Relaxed surfaces of MgInGaS4 (P4122)

Miller indices refer to the conventional cell with roughly a = 7.4 Å, c = 10.5 Å. A slab's termination, or an adsorbate's site, needn't be the most stable one. Unless it was free, the lattice is the bulk crystal's, which may come from another functional.

A (211) slab (16 Ga, 16 In, 16 Mg and 64 S atoms), relaxed in r2SCAN+rVV10 with the first 39 atoms held:
112
Lattice="12.7873 0 0 -4.2547 14.141 0 0 0 26.8037" pbc="T T F"
S 3.187 5.811 11.133
Ga 0.008 8.681 11.427
Ga 2.122 1.607 11.457
Mg 6.391 0.931 11.778
In -1.016 4.563 11.798
Mg 3.239 11.619 11.807
In 5.276 4.44 11.874
In 4.263 8.083 11.911
Mg -3.233 11.525 11.865
Ga 10.66 0.338 12.235
Ga 8.519 7.38 12.225
S 7.438 3.157 12.56
S -1.125 10.287 12.619
S 5.307 10.336 12.596
S -2.172 13.747 12.64
S 4.226 13.832 12.578
S 1.074 3.281 12.684
S 0.043 6.745 12.666
S 6.34 6.708 12.679
In 0.003 12.49 13.335
Mg 2.13 5.501 13.469
S 5.343 0.615 14.116
S 2.178 11.3 14.139
S 4.217 4.221 14.212
S 10.708 4.25 14.184
S 3.22 7.669 14.23
S 9.651 7.712 14.197
S 8.567 11.207 14.186
S 11.708 0.67 14.283
Ga 8.529 3.54 14.576
Ga 6.388 10.606 14.607
Mg -2.13 9.93 14.927
In 3.251 13.562 14.947
Mg 5.288 6.383 15.014
Mg -1.027 6.478 14.956
In -3.245 13.439 15.023
In -0.003 2.941 15.061
Ga 4.252 2.238 15.374
Ga 2.139 9.337 15.384
S 2.283 7.119 7.505
S 0.994 11.231 7.488
S 4.341 0.345 7.674
S 3.326 3.886 7.699
S 10.767 0.402 7.79
S 8.685 7.409 7.817
Mg 2.474 1.722 7.877
S 9.775 3.946 7.931
S 7.659 10.935 7.929
In 1.425 9.114 8.479
Mg 5.196 2.49 8.653
Mg 11.564 2.589 8.817
Mg 10.654 6.073 8.758
In 9.54 9.602 8.88
In 8.317 13.101 8.897
Ga 4.705 13.897 8.926
Ga 2.232 5.439 8.975
Ga 6.858 6.963 8.995
Ga 0.06 12.607 8.978
S 7.403 1.342 9.42
S 0.008 4.784 9.399
S 6.367 4.768 9.448
S -0.983 8.347 9.363
S 4.241 11.849 9.427
S 0.863 1.269 9.529
S 5.267 8.385 9.465
S -2.164 11.934 9.475
In 8.554 3.55 10.047
Mg 6.308 10.589 10.101
S 4.281 2.203 11
S 9.602 5.785 11.028
S 2.12 9.374 10.952
S 10.635 2.295 11.103
S 8.429 9.364 11.132
S 1.138 12.875 11.074
S 7.409 12.738 11.199
S 7.458 5.18 15.718
S 6.401 8.615 15.709
S -1.107 12.174 15.722
S 8.594 1.604 15.783
S 1.037 5.166 15.762
S 5.354 12.266 15.784
S 0.022 8.712 15.883
S 2.115 1.578 15.965
Mg 10.59 0.314 16.722
In 8.626 7.385 16.662
S 5.581 2.625 17.273
S 11.694 2.481 17.433
S 10.749 6.146 17.387
S 9.666 9.644 17.378
S 8.445 13.216 17.43
S 2.109 13.272 17.409
S 4.287 6 17.469
S 3.122 9.637 17.514
Ga 2.051 5.456 17.839
Ga -0.072 12.51 17.801
Ga 10.156 4.109 17.921
Ga 8.052 11.02 17.868
Mg 6.613 4.893 18.003
In 5.361 8.306 17.986
Mg 7.699 1.342 18.069
In 4.287 11.943 18.07
Mg 0.958 1.254 18.259
In 0.633 8.869 18.324
In 3.775 2.115 18.718
S 7.313 7.06 18.855
S 5.16 14.044 18.944
S 8.41 3.51 19.099
S 6.221 10.522 19.07
S 1.923 3.511 19.216
S -1.237 14.048 19.187
S -0.119 10.899 19.338
S 1.109 6.78 19.37

A (211) slab (16 Ga, 16 In, 16 Mg and 64 S atoms), relaxed in r2SCAN+rVV10 with the first 46 atoms held:
112
Lattice="12.7873 0 0 -4.2547 14.141 0 0 0 26.2854" pbc="T T F"
S 10.699 2.301 11.123
S 9.609 5.757 11.1
S 4.301 2.207 11.17
S 2.187 9.392 11.168
S 8.483 9.363 11.196
S 7.486 12.811 11.214
S 1.13 12.854 11.181
S 3.187 5.811 11.267
Ga 2.122 1.607 11.591
Ga 0.008 8.681 11.561
Mg 6.391 0.931 11.911
In -1.016 4.563 11.932
Mg 3.239 11.619 11.94
In 5.276 4.44 12.007
In 4.263 8.083 12.045
Mg -3.233 11.525 11.998
Ga 10.66 0.338 12.368
Ga 8.519 7.38 12.358
S 7.438 3.157 12.693
S 5.307 10.336 12.729
S 4.226 13.832 12.712
S 1.074 3.281 12.817
S 0.043 6.745 12.799
S 6.34 6.708 12.812
S -1.125 10.287 12.753
S -2.172 13.747 12.773
In 0.003 12.49 13.469
Mg 2.13 5.501 13.602
S 5.343 0.615 14.25
S 4.217 4.221 14.345
S 10.708 4.25 14.318
S 9.651 7.712 14.33
S 8.567 11.207 14.32
S 2.178 11.3 14.272
S 11.708 0.67 14.416
S 3.22 7.669 14.363
Ga 8.529 3.54 14.71
Ga 6.388 10.606 14.74
Mg 5.288 6.383 15.147
Mg -1.027 6.478 15.09
Mg -2.13 9.93 15.061
In 3.251 13.562 15.081
In -0.003 2.941 15.194
In -3.245 13.439 15.156
Ga 4.252 2.238 15.507
Ga 2.139 9.337 15.517
In -0.141 8.623 6.87
S 2.257 7.382 7.724
S 1.072 11.06 7.672
S 4.386 0.353 7.782
S 10.758 0.367 7.844
S 3.349 3.97 7.818
S 8.636 7.397 7.857
Mg 2.527 1.776 7.975
S 9.76 3.934 8.031
S 7.692 10.93 8.041
Mg 5.205 2.517 8.822
In 2.703 9.581 8.763
Mg 11.591 2.605 8.857
Mg 10.616 6.076 8.858
In 8.401 13.116 8.929
Ga 6.838 6.924 9.034
In 9.573 9.568 8.961
Ga 4.694 13.892 8.961
Ga 2.233 5.5 9.123
Ga 0.091 12.615 9.106
S 0.03 4.83 9.444
S 7.42 1.302 9.533
S -1.028 8.325 9.489
S 4.297 11.769 9.524
S -2.104 11.926 9.51
S 0.895 1.29 9.579
S 6.378 4.761 9.569
S 5.293 8.442 9.579
In 8.591 3.527 10.205
Mg 6.426 10.613 10.338
S 6.426 8.609 15.806
S -1.085 12.186 15.786
S 2.066 1.584 15.879
S 8.606 1.613 15.912
S 7.384 5.103 15.891
S 1.027 5.189 15.867
S 5.434 12.311 15.863
S 0.019 8.753 15.992
In 8.617 7.344 16.851
Mg 10.689 0.323 16.961
S 2.306 13.194 17.424
S 4.307 6.04 17.524
S 10.728 6.095 17.493
S 9.715 9.599 17.469
S 11.771 2.489 17.593
S 3.154 9.679 17.614
S 8.608 13.243 17.605
S 5.067 2.127 17.683
Ga 0.09 12.736 17.738
Ga 10.144 4.046 18.022
Ga 8.166 11.069 17.953
Ga 2.007 5.504 18.068
In 5.373 8.284 18.09
Mg 7.622 1.296 18.182
Mg 6.518 4.925 18.244
In 4.46 11.912 18.174
Mg 1.485 1.945 18.258
In 0.579 9.126 18.455
S 3.848 0.729 18.643
S 7.331 7.07 19.027
S 6.333 10.494 19.148
S 5.169 14.059 19.079
S 8.336 3.468 19.151
S -0.191 11.241 19.349
S 2.215 3.799 19.425
S 1.063 7.032 19.45

A (210) slab (16 Ga, 16 In, 16 Mg and 64 S atoms), relaxed in r2SCAN+rVV10:
112
Lattice="10.4385 0 0 0 16.5158 0 0 0 27.6094" pbc="T T F"
S 5.18 10.53 6.908
S 5.153 2.644 6.996
S 7.85 13.434 7.671
S 2.563 5.257 7.798
Mg 3.012 2.972 7.987
S 7.599 5.206 7.98
S 3.068 13.261 8.04
Mg 5.164 5.027 8.062
In 5.559 12.692 8.143
Ga 5.979 1.282 8.517
Ga 4.275 9.417 8.491
S 0.018 7.638 8.644
S 0.045 15.756 8.583
S 5.107 15.811 8.799
S 5.224 7.436 8.912
In 7.927 7.384 9.028
In 2.509 15.466 9.023
Ga 9.047 14.082 9.438
S 7.76 9.915 9.459
S 7.899 1.763 9.592
Ga 1.311 5.893 9.586
Mg 10.425 1.407 9.784
S 2.478 1.547 9.77
S 2.522 9.972 9.755
In 10.24 9.855 9.861
Mg 7.839 4.201 10.244
S 10.409 4.08 10.296
S 0.059 12.354 10.325
S 5.161 4.046 10.439
Mg 2.663 12.413 10.389
S 5.269 12.298 10.612
Mg 5.238 14.843 11.229
S 7.779 14.886 11.272
Ga 3.849 2.457 11.449
In 5.167 6.495 11.368
S 7.827 6.517 11.414
S 2.576 6.619 11.438
Ga 6.628 10.621 11.362
S 2.655 14.783 11.441
In 7.746 0.817 12.054
S 5.159 0.73 12.214
S 10.378 0.885 12.187
In 2.681 9.122 12.226
S 5.273 8.966 12.254
S 0.025 9.142 12.27
S 7.79 3.313 12.796
In 10.384 3.461 12.826
S 2.576 11.594 12.86
Mg 0.051 11.693 12.857
S 7.957 11.575 12.962
Ga 1.307 15.711 13.033
S 2.528 3.371 13.074
Ga 9.127 7.423 13.085
S 5.272 14.045 13.714
Mg 7.81 14.006 13.668
S 5.138 5.774 13.841
S 10.357 14.045 13.769
S 0.053 5.774 13.895
Mg 2.591 5.813 13.942
Ga 3.908 12.396 14.524
S 7.747 16.448 14.535
Ga 6.527 4.108 14.576
S 2.738 8.244 14.648
S 7.795 8.225 14.75
Mg 5.27 8.126 14.752
In 5.165 16.358 14.784
S 2.57 16.506 14.813
S 5.245 10.677 15.339
S 5.159 2.418 15.423
S 10.378 2.573 15.395
In 7.9 10.697 15.383
S 0.054 10.853 15.356
In 2.527 2.486 15.555
Ga 9.068 0.846 16.16
S 7.874 5.036 16.168
Ga 1.409 9.198 16.247
S 7.795 13.2 16.172
S 2.608 13.302 16.196
In 10.386 13.324 16.242
S 2.559 4.933 16.337
Mg 0.019 4.976 16.381
S 0.049 7.521 16.997
Mg 7.882 7.406 17.221
S 10.381 15.773 17.17
S 5.278 7.465 17.284
S 5.19 15.739 17.313
Mg 2.619 15.618 17.365
In 5.021 9.964 17.749
S 7.698 1.757 17.84
Mg 5.206 1.896 17.825
S 7.741 9.847 17.855
S 2.679 1.54 18.017
Ga 6.53 13.926 18.024
Ga 3.828 5.737 18.171
S 2.541 9.904 18.15
In 7.728 4.353 18.586
In 2.708 12.435 18.582
S 0.005 12.383 18.698
S 10.326 4.008 18.811
S 5.264 4.063 19.027
S 5.237 12.181 18.965
Ga 0.759 2.021 19.092
Ga 9.494 10.402 19.118
In 0.34 7.127 19.466
Mg 10.383 14.792 19.547
Mg 8.231 0.331 19.623
S 8.287 6.558 19.57
S 2.38 14.613 19.629
S 7.782 14.562 19.811
S 2.63 6.385 19.938
S 10.372 0.659 20.613
S 10.4 9.289 20.702

A (001) slab (8 Ga, 8 In, 8 Mg and 32 S atoms), relaxed in r2SCAN+rVV10 with the first 26 atoms held:
56
Lattice="7.3861 0 0 0 14.7722 0 0 0 24.7785" pbc="T T F"
S 0.003 1.813 11.033
S 0.003 9.2 11.033
Mg 5.608 0 11.084
S 3.778 1.822 11.079
In 5.628 3.693 11.084
S 0.003 5.573 11.136
S 3.778 5.564 11.09
Mg 5.608 7.386 11.084
S 3.778 9.208 11.079
In 5.628 11.079 11.084
S 0.003 12.959 11.136
S 3.778 12.951 11.09
Ga 1.858 1.858 12.389
Ga 1.858 9.244 12.389
S 5.573 0.003 13.643
S 5.573 7.389 13.643
S 1.813 0.003 13.745
S 1.822 3.778 13.7
S 5.564 3.778 13.689
Mg 0 5.608 13.694
In 3.693 5.628 13.694
S 1.813 7.389 13.745
S 1.822 11.164 13.7
S 5.564 11.164 13.689
Mg 0 12.994 13.694
In 3.693 13.014 13.694
S 1.744 3.633 8.159
S 1.655 7.186 8.206
S 2.045 10.82 8.193
S 1.329 14.184 8.185
S 5.418 0.32 8.384
S 5.573 7.696 8.429
S 5.803 11.234 8.427
S 5.681 3.773 8.49
Ga 6.685 13.241 8.534
Mg 7.365 1.924 8.6
In 3.74 2.369 8.643
In 3.477 8.809 8.621
Mg 0.072 9.239 8.571
Ga 1.823 5.492 9.694
Ga 2.017 12.569 9.676
Ga 5.333 1.821 15.106
Ga 5.257 9.409 15.095
In 1.475 3.161 16.044
Ga 5.895 6.668 16.218
Mg 1.946 7.527 16.161
In 2.104 11.38 16.242
S 3.801 13.135 16.245
Mg 1.791 14.63 16.237
S 0.457 5.509 16.414
S 3.878 5.78 16.35
S 0.144 12.75 16.382
S 7.097 1.595 16.584
S 3.511 1.886 16.592
S 6.822 8.692 16.614
S 3.48 9.368 16.61

A (111) slab (12 Ga, 12 In, 12 Mg and 48 S atoms), relaxed in r2SCAN+rVV10 with the first 34 atoms held:
84
Lattice="10.4455 0 0 5.2228 11.6721 0 0 0 28.3169" pbc="T T F"
S 9.161 4.043 11.795
S 3.839 4.101 11.805
Mg 11.703 4.099 11.798
S 11.73 9.856 11.841
S 6.606 9.899 11.882
Mg 9.188 9.892 11.884
Ga 5.223 2.333 12.41
S 9.182 0.614 12.942
S 3.942 0.519 13.005
In 1.368 0.603 12.953
S 11.726 6.375 12.967
In 3.855 6.383 13.065
S 6.486 6.381 13.081
Ga 13.074 10.496 13.593
In 9.077 2.936 14.12
S 11.709 2.938 14.104
S 6.503 2.945 14.218
S 3.96 8.705 14.243
In 6.591 8.717 14.232
S 9.165 8.8 14.18
Ga 10.446 6.986 14.775
S 6.606 11.093 15.303
Mg 9.188 11.1 15.301
S 11.73 11.136 15.344
Mg 6.48 5.221 15.387
S 9.062 5.218 15.38
S 3.938 5.277 15.39
Ga 2.595 3.491 15.928
S 3.938 1.706 16.466
Mg 6.48 1.762 16.469
S 9.062 1.764 16.476
S 6.507 7.519 16.512
Mg 3.965 7.555 16.555
S 11.829 7.562 16.552
S 1.333 1.581 7.143
S 6.89 0.675 7.218
Mg 9.362 0.778 7.536
S 4.074 3.099 8.024
S 6.435 8.833 8.067
S 11.231 8.625 8.312
S 9.027 3.041 8.371
In 6.459 2.762 8.573
Ga 11.194 3.293 8.598
In 8.773 8.788 8.665
Ga 2.844 1.294 8.836
S 6.585 5.281 9.265
S 11.971 5.26 9.307
In 11.844 10.863 9.309
S 14.431 11.042 9.513
S 9.184 11.171 9.524
In 4.088 5.182 9.565
Ga 5.365 9.257 10.013
S 1.297 1.884 10.554
S 3.833 7.536 10.568
S 6.559 1.583 10.742
Mg 9.063 1.727 10.683
Mg 11.641 7.609 10.679
S 9.089 7.518 10.794
Ga 7.711 5.741 11.242
Ga 15.576 11.627 16.937
S 6.62 4.022 17.572
S 14.348 9.859 17.592
In 11.77 9.892 17.803
S 9.18 10.023 17.763
In 9.203 4.034 17.892
S 11.782 4.019 17.86
Ga 7.843 8.136 18.374
S 1.227 0.438 18.635
S 6.571 0.603 18.848
Ga 4.856 4.528 18.825
In 11.644 6.501 18.789
S 3.849 6.477 18.862
S 9.142 6.295 19.097
In 3.898 0.625 19.158
Mg 4.057 8.838 19.876
S 11.993 8.625 20.01
Ga 8.503 0.831 20.092
Mg 1.495 2.404 20.051
S 3.986 3.07 20.137
S 9.389 2.86 20.23
S 6.547 8.434 20.176
Mg 6.388 10.766 20.704
S 2.852 0.547 21.438
S 14.456 10.895 21.364
